Relaxed crystal structures

TaNb4C4 (C2/m), relaxed in r2SCAN:
{"group": "C2/m", "cell": {"a": 10.44, "b": 3.162, "c": 7.732, "beta": 119.83}, "sites": [["Ta", "2a", 0, 0, 0], ["Nb", "4i", 0.2056, 0, 0.8055], ["Nb", "4i", 0.3942, 0, 0.608], ["C", "4i", 0.1992, 0, 0.3022], ["C", "4i", 0.3991, 0, 0.098]]}

Nb4C3 (C2/m), relaxed in r2SCAN:
{"group": "C2/m", "cell": {"a": 10.402, "b": 3.162, "c": 5.452, "beta": 100.44}, "sites": [["Nb", "4i", 0.3742, 0, 0.117], ["Nb", "4i", 0.1316, 0, 0.3695], ["C", "2a", 0, 0, 0], ["C", "4i", 0.2529, 0, 0.7514]]}
